Relaxed structures: Fm-3m SrF2(110) on Pnma SrY2O4(001)

3 cells of SrF2(110) on 2 of SrY2O4(001), with [1-1-2] along [010]; the film is strained by +0.3% and −3.7% in the plane and +1.6% along its normal. The learned potential PET-MAD placed the film on the substrate, for up to three pairs of terminations. DFT then relaxed up to 6 Å on each side of the interface, with the rest of the substrate held and the rest of the film rigid, and the same atoms of each slab alone.

The interface (54 F, 64 O, 43 Sr and 32 Y atoms), relaxed in r2SCAN+rVV10:
193
Lattice="6.8076 0 0 0 10.0304 0 0 0 56" pbc="T T F"
O 0.852 9.714 7.446
O 4.256 9.714 7.446
O 2.553 2.806 8.033
O 5.957 2.806 8.033
Sr 0.849 7.52 8.2
Sr 4.253 7.52 8.2
Y 2.554 0.623 8.374
Y 5.958 0.623 8.374
Y 0.851 3.994 8.585
Y 4.255 3.994 8.585
O 2.548 5.667 8.681
O 5.952 5.667 8.681
O 2.552 8.536 9.703
O 5.956 8.536 9.703
O 0.85 1.187 10.068
O 4.254 1.187 10.068
O 0.85 4.256 10.731
O 4.254 4.256 10.731
Y 2.552 5.8 11.128
Y 5.956 5.8 11.128
Y 0.851 9.237 11.138
Y 4.255 9.237 11.138
Sr 2.552 2.4 11.521
Sr 5.956 2.4 11.521
O 0.849 7.079 11.931
O 4.253 7.079 11.931
O 2.553 9.882 12.372
O 5.957 9.882 12.372
O 2.553 4.866 13.17
O 5.957 4.866 13.17
O 0.851 2.122 13.656
O 4.255 2.122 13.656
Sr 2.553 7.5 13.96
Sr 5.957 7.5 13.96
Y 2.553 0.778 14.414
Y 5.957 0.778 14.414
Y 0.851 4.243 14.429
Y 4.255 4.243 14.429
O 0.851 9.28 14.821
O 4.255 9.28 14.821
O 0.851 6.284 15.511
O 4.255 6.284 15.511
O 2.553 3.746 15.976
O 5.957 3.746 15.976
O 2.553 0.751 16.666
O 5.957 0.751 16.666
Y 2.553 5.788 17.058
Y 5.957 5.788 17.058
Y 0.851 9.252 17.073
Y 4.255 9.252 17.073
Sr 0.851 2.53 17.527
Sr 4.255 2.53 17.527
O 2.553 7.908 17.831
O 5.957 7.908 17.831
O 0.851 5.164 18.317
O 4.255 5.164 18.317
O 0.851 0.149 19.115
O 4.255 0.149 19.115
O 2.553 2.893 19.6
O 5.957 2.893 19.6
Sr 0.851 7.545 19.905
Sr 4.255 7.545 19.905
Y 2.553 0.772 20.373
Y 5.957 0.772 20.373
Y 0.851 4.237 20.359
Y 4.255 4.237 20.359
O 2.553 5.766 20.765
O 5.957 5.766 20.765
O 2.553 8.762 21.455
O 5.957 8.762 21.455
O 0.851 1.269 21.92
O 4.255 1.269 21.92
O 0.851 4.264 22.61
O 4.255 4.264 22.61
Y 2.553 5.794 23.017
Y 5.957 5.794 23.017
Y 0.851 9.258 23.003
Y 4.255 9.258 23.003
Sr 2.553 2.485 23.471
Sr 5.957 2.485 23.471
O 0.851 7.137 23.776
O 4.255 7.137 23.776
O 2.553 9.882 24.261
O 5.957 9.882 24.261
O 2.564 4.84 25.03
O 5.95 4.837 25.032
O 0.863 2.09 25.508
O 4.242 2.103 25.56
Sr 5.955 7.499 25.834
Sr 2.55 7.486 25.879
Y 2.55 0.777 26.321
Y 5.958 0.796 26.304
Y 0.858 4.216 26.278
Y 4.251 4.242 26.29
O 0.859 9.281 26.692
O 4.24 9.296 26.757
O 0.848 6.225 27.329
O 4.256 6.268 27.342
O 2.533 3.704 27.83
O 5.995 3.692 27.813
O 5.988 0.754 28.541
O 2.512 0.763 28.739
Y 2.546 5.771 28.949
Y 5.956 5.765 28.861
Y 0.818 9.248 28.884
Y 4.267 9.126 28.983
Sr 4.307 2.471 29.293
O 2.487 7.924 29.403
Sr 0.867 2.69 29.496
O 5.999 7.876 29.538
O 4.278 4.926 29.995
O 0.809 5.214 30.255
F 4.519 0.312 30.893
F 0.538 9.784 31.259
F 6.12 2.453 31.37
F 2.752 2.763 31.437
Sr 0.547 7.294 31.721
Sr 2.583 0.445 32.069
Sr 4.712 4.179 32.12
F 2.748 8.129 32.203
F 5.776 6.022 33.009
Sr 6.051 0.774 33.677
F 6.225 8.456 33.819
F 1.505 1.611 33.911
F 5.901 3.175 34.048
Sr 1.315 4.107 34.032
F 1.531 6.512 33.984
F 3.834 9.976 34.044
F 3.574 4.841 34.101
Sr 3.925 7.373 34.05
F 2.498 3.226 36.028
Sr 0.379 7.467 35.972
F 2.685 8.28 36.02
F 0.313 9.966 35.98
Sr 2.615 0.749 36.066
F 4.894 1.603 36.054
Sr 4.836 4.064 36.096
F 0.331 4.936 36.054
F 4.914 6.572 36.102
Sr 6.008 0.753 38.115
F 1.497 1.601 38.114
F 5.983 3.249 38.114
Sr 1.47 4.096 38.115
F 3.767 4.944 38.114
F 1.444 6.592 38.114
Sr 3.739 7.439 38.115
F 6.036 8.288 38.114
F 3.713 9.936 38.114
Sr 2.605 0.753 40.188
F 4.901 1.601 40.188
F 2.579 3.249 40.188
Sr 4.874 4.096 40.188
F 0.363 4.944 40.188
F 4.848 6.592 40.188
Sr 0.335 7.439 40.188
F 2.632 8.288 40.188
F 0.31 9.936 40.188
Sr 6.008 0.753 42.262
F 1.497 1.601 42.261
F 5.983 3.249 42.262
Sr 1.47 4.096 42.262
F 3.767 4.944 42.261
F 1.444 6.592 42.262
Sr 3.739 7.439 42.262
F 6.036 8.288 42.261
F 3.713 9.936 42.262
Sr 2.606 0.753 44.316
F 4.909 1.596 44.347
F 2.578 3.25 44.347
Sr 4.875 4.096 44.316
F 0.37 4.94 44.347
F 4.847 6.593 44.347
Sr 0.337 7.44 44.316
F 2.639 8.283 44.347
F 0.309 9.937 44.347
F 1.497 1.598 46.387
F 5.984 3.25 46.385
F 3.767 4.941 46.387
F 1.446 6.594 46.385
F 6.036 8.285 46.387
F 3.715 9.937 46.385
Sr 6.008 0.751 46.463
Sr 1.47 4.094 46.463
Sr 3.739 7.438 46.463
Sr 2.606 0.75 48.339
Sr 4.875 4.094 48.339
Sr 0.337 7.437 48.339
F 4.857 1.651 48.467
F 2.632 3.19 48.466
F 0.319 4.994 48.467
F 4.901 6.534 48.466
F 2.588 8.338 48.467
F 0.363 9.877 48.466

The strained slab of Fm-3m SrF2(110) alone (54 F and 27 Sr atoms), relaxed in r2SCAN+rVV10:
81
Lattice="6.8076 0 0 0 10.0304 0 0 0 30.24" pbc="T T F"
F 4.871 1.661 6.841
F 2.646 3.201 6.844
F 0.333 5.005 6.841
F 4.915 6.544 6.844
F 2.602 8.348 6.841
F 0.377 9.888 6.844
Sr 2.621 0.76 6.969
Sr 4.89 4.104 6.969
Sr 0.351 7.447 6.969
Sr 6.023 0.761 8.845
Sr 1.485 4.104 8.845
Sr 3.754 7.448 8.845
F 1.512 1.607 8.922
F 6 3.259 8.923
F 3.781 4.95 8.922
F 1.461 6.602 8.923
F 6.05 8.294 8.922
F 3.73 9.946 8.923
Sr 2.619 0.761 10.991
F 4.922 1.607 10.963
F 2.59 3.261 10.963
Sr 4.888 4.105 10.991
F 0.383 4.95 10.963
F 4.859 6.604 10.963
Sr 0.35 7.448 10.991
F 2.652 8.294 10.963
F 0.321 9.948 10.963
Sr 6.023 0.762 13.047
F 1.512 1.61 13.046
F 5.997 3.259 13.047
Sr 1.484 4.106 13.047
F 3.781 4.954 13.046
F 1.458 6.602 13.047
Sr 3.753 7.449 13.047
F 6.05 8.297 13.046
F 3.728 9.945 13.047
Sr 2.619 0.762 15.121
F 4.915 1.61 15.12
F 2.593 3.259 15.12
Sr 4.888 4.106 15.121
F 0.377 4.954 15.12
F 4.862 6.602 15.12
Sr 0.35 7.449 15.121
F 2.646 8.297 15.12
F 0.324 9.945 15.12
Sr 6.023 0.762 17.195
F 1.512 1.61 17.194
F 5.997 3.259 17.194
Sr 1.484 4.106 17.195
F 3.781 4.954 17.194
F 1.458 6.602 17.194
Sr 3.753 7.449 17.195
F 6.05 8.297 17.194
F 3.728 9.945 17.194
Sr 2.62 0.763 19.249
Sr 4.889 4.106 19.249
Sr 0.351 7.45 19.249
F 4.923 1.606 19.279
F 2.592 3.259 19.279
F 0.384 4.949 19.279
F 4.861 6.603 19.279
F 2.654 8.293 19.279
F 0.323 9.947 19.279
F 1.511 1.607 21.319
F 5.999 3.26 21.318
F 3.781 4.951 21.319
F 1.46 6.603 21.318
F 6.05 8.294 21.319
F 3.729 9.947 21.318
Sr 6.022 0.76 21.396
Sr 1.484 4.104 21.396
Sr 3.753 7.447 21.396
Sr 2.62 0.76 23.272
Sr 4.889 4.103 23.272
Sr 0.351 7.447 23.272
F 4.871 1.66 23.399
F 2.646 3.2 23.398
F 0.333 5.004 23.399
F 4.915 6.544 23.398
F 2.602 8.347 23.399
F 0.377 9.887 23.398
